Relaxed point defects in Sr2SeBr2 (P-3m1)

Each is one defect in a periodic cell, named by the atoms that it adds and removes. Nearby atoms may have rearranged, and its site needn't be the most stable one. Unless it was free, the lattice is the bulk crystal's, which may come from another functional.

Br in place of one Se atom (Br39Se18Sr38, charge +1), relaxed in r2SCAN+rVV10:
95
Lattice="2.2464 -11.6726 -9.6295 -8.9856 -7.7817 9.6295 -15.7247 3.8909 0" pbc="T T T"
Sr -11.108 -9.154 -7.757
Sr -6.713 -9.081 -7.84
Sr -2.247 -9.078 -7.832
Br -4.48 -10.392 -6.272
Br 0.049 -10.406 -6.32
Br -13.483 -10.326 -6.323
Br -11.277 -6.515 -6.317
Br -6.742 -6.496 -6.266
Br -8.909 -10.427 -6.231
Br -13.476 -12.952 -3.372
Br -8.99 -12.982 -3.353
Br -4.486 -12.982 -3.354
Br -17.891 -12.93 -3.393
Br -15.721 -9.074 -3.382
Br -11.234 -9.087 -3.382
Br -6.735 -9.079 -3.364
Br -2.238 -9.096 -3.375
Br -0.008 -5.277 -3.395
Br -13.474 -5.196 -3.385
Br -9 -5.196 -3.379
Br -4.483 -5.191 -3.363
Br -11.243 -1.295 -3.354
Sr -20.091 -14.194 -1.866
Sr -0.004 -2.737 -1.873
Sr -15.694 -14.26 -1.776
Sr -6.737 -14.256 -1.791
Sr -11.244 -14.236 -1.778
Sr -17.95 -10.352 -1.777
Sr -13.48 -10.365 -1.785
Sr -8.984 -10.371 -1.795
Sr -4.494 -10.378 -1.796
Sr -15.716 -6.484 -1.787
Sr -11.233 -6.497 -1.791
Sr -6.748 -6.486 -1.802
Sr -2.263 -6.52 -1.783
Sr -13.468 -2.624 -1.782
Sr -8.987 -2.603 -1.807
Sr -4.503 -2.599 -1.805
Se -17.993 -15.565 0.005
Se -13.469 -15.565 0.006
Se -8.972 -15.586 0.002
Se -20.226 -11.694 0.003
Se -15.724 -11.674 0.01
Se -11.236 -11.663 0.003
Se -6.74 -11.674 -0.002
Se -17.964 -7.775 0.001
Se -13.479 -7.78 0.002
Se -8.986 -7.783 -0.003
Se -4.501 -7.788 -0.001
Se -15.725 -3.889 0.001
Se -11.229 -3.9 -0.004
Se -6.741 -3.889 -0.01
Se -2.239 -3.87 -0.004
Se -13.493 0.023 -0.004
Se -8.996 0.002 -0.007
Se -4.471 0.002 -0.007
Br 0 0 -0.001
Sr -17.962 -12.965 1.804
Sr -13.478 -12.961 1.806
Sr -8.997 -12.94 1.781
Sr -15.717 -9.078 1.802
Sr -11.232 -9.067 1.791
Sr -6.749 -9.079 1.787
Sr -20.201 -9.044 1.782
Sr -17.971 -5.186 1.796
Sr -13.481 -5.192 1.795
Sr -8.985 -5.198 1.784
Sr -4.514 -5.211 1.776
Sr -15.728 -1.307 1.79
Sr -11.221 -1.326 1.777
Sr -6.771 -1.303 1.775
Sr -22.461 -12.826 1.871
Sr -2.375 -1.37 1.864
Br -11.222 -14.269 3.352
Br -17.982 -10.373 3.362
Br -13.464 -10.368 3.378
Br -8.991 -10.369 3.384
Br -22.457 -10.287 3.394
Br -20.227 -6.467 3.374
Br -15.73 -6.485 3.363
Br -11.231 -6.477 3.381
Br -6.744 -6.49 3.381
Br -17.978 -2.581 3.353
Br -13.475 -2.581 3.352
Br -8.989 -2.611 3.37
Br -4.574 -2.633 3.391
Br -13.557 -5.136 6.229
Br -15.723 -9.068 6.265
Br -11.188 -9.049 6.315
Br -22.514 -5.157 6.319
Br -17.985 -5.171 6.27
Br -8.982 -5.237 6.321
Sr -20.219 -6.485 7.83
Sr -15.753 -6.482 7.838
Sr -11.358 -6.409 7.753

Br in place of one Se atom (Br21Se9Sr20, charge +1), relaxed in HSE06:
50
Lattice="11.2319 -3.8909 0 6.7392 3.8909 -9.6295 4.4928 7.7817 9.6295" pbc="T T T"
Sr 9.106 2.513 -7.767
Sr 13.497 2.59 -7.847
Br 15.774 1.265 -6.348
Br 8.931 5.149 -6.339
Br 11.307 1.23 -6.246
Br 4.571 2.636 -3.4
Br 8.989 2.574 -3.36
Br 13.5 2.57 -3.361
Br 17.99 2.594 -3.362
Br 11.223 6.387 -3.403
Br 11.236 -1.344 -3.285
Br 15.718 6.494 -3.343
Sr 2.372 1.37 -1.859
Sr 11.222 8.925 -1.871
Sr 6.753 1.318 -1.759
Sr 11.243 1.305 -1.791
Sr 15.743 1.314 -1.782
Sr 8.972 5.159 -1.779
Sr 13.484 5.157 -1.796
Sr 17.97 5.186 -1.807
Se 4.475 -0.005 0.004
Se 9.003 -0.015 0.002
Se 13.474 -0.017 0.002
Se 6.729 3.885 0.008
Se 11.231 3.888 -0.002
Se 15.732 3.891 -0.011
Se 8.987 7.794 -0.006
Se 13.457 7.792 -0.008
Se 17.985 7.783 -0.01
Sr 4.49 2.589 1.804
Sr 8.977 2.619 1.791
Sr 13.489 2.618 1.775
Sr 6.718 6.462 1.779
Sr 11.218 6.471 1.786
Sr 15.707 6.459 1.754
Sr 11.238 -1.148 1.866
Sr 20.087 6.407 1.854
Br 6.744 1.282 3.338
Br 11.224 9.122 3.279
Br 11.238 1.389 3.398
Br 17.888 5.142 3.395
Br 4.47 5.182 3.359
Br 8.961 5.205 3.357
Br 13.472 5.203 3.357
Br 11.151 6.549 6.239
Br 13.528 2.628 6.335
Br 6.686 6.511 6.341
Sr 8.962 5.187 7.841
Sr 13.352 5.265 7.759
Br 4.492 7.78 9.625

Br in place of one Se atom (Br21Se9Sr20, atomic moments summing to 0.2 μB), relaxed in HSE06:
50
Lattice="11.2319 -3.8909 0 6.7392 3.8909 -9.6295 4.4928 7.7817 9.6295" pbc="T T T"
Sr 13.491 2.588 -7.869
Sr 9.102 2.501 -7.793
Br 8.933 5.146 -6.355
Br 11.307 1.231 -6.251
Br 15.776 1.266 -6.349
Br 4.566 2.632 -3.403
Br 8.984 2.574 -3.358
Br 13.495 2.568 -3.356
Br 17.986 2.589 -3.362
Br 11.217 6.39 -3.401
Br 11.235 -1.344 -3.281
Br 15.712 6.496 -3.348
Sr 11.244 1.31 -1.769
Sr 15.748 1.312 -1.76
Sr 2.379 1.373 -1.839
Sr 8.976 5.163 -1.759
Sr 13.489 5.162 -1.775
Sr 17.965 5.187 -1.788
Sr 11.231 8.925 -1.845
Sr 6.754 1.323 -1.736
Se 4.474 -0.002 0.007
Se 9 -0.01 0.003
Se 13.477 -0.019 0.004
Se 6.731 3.889 0.012
Se 11.23 3.888 -0.002
Se 15.729 3.888 -0.015
Se 8.983 7.795 -0.009
Se 13.46 7.786 -0.008
Se 17.986 7.779 -0.013
Sr 15.706 6.454 1.731
Sr 11.228 -1.149 1.84
Sr 4.495 2.589 1.784
Sr 8.972 2.614 1.771
Sr 13.484 2.613 1.755
Sr 20.081 6.404 1.833
Sr 6.713 6.464 1.756
Sr 11.216 6.467 1.765
Br 6.749 1.28 3.343
Br 11.225 9.122 3.276
Br 11.243 1.386 3.396
Br 17.894 5.145 3.398
Br 4.474 5.187 3.358
Br 8.965 5.209 3.351
Br 13.477 5.203 3.354
Br 11.152 6.547 6.245
Br 13.527 2.631 6.35
Br 6.683 6.511 6.343
Sr 13.358 5.277 7.786
Sr 8.969 5.188 7.863
Br 4.491 7.78 9.626
